Relaxed crystal structures

Y5AlSe4 (I4/m), relaxed in r2SCAN:
{"group": "I4/m", "cell": {"a": 9.237, "c": 5.807}, "sites": [["Y", "2a", 0, 0, 0], ["Y", "8h", 0.2044, 0.4021, 0], ["Al", "2b", 0, 0, 0.5], ["Se", "8h", 0.0983, 0.6973, 0]]}

Sc5AlSe4 (I4/m), relaxed in r2SCAN:
{"group": "I4/m", "cell": {"a": 8.716, "c": 5.492}, "sites": [["Sc", "2a", 0, 0, 0], ["Sc", "8h", 0.2041, 0.4032, 0], ["Al", "2b", 0, 0, 0.5], ["Se", "8h", 0.0989, 0.6985, 0]]}
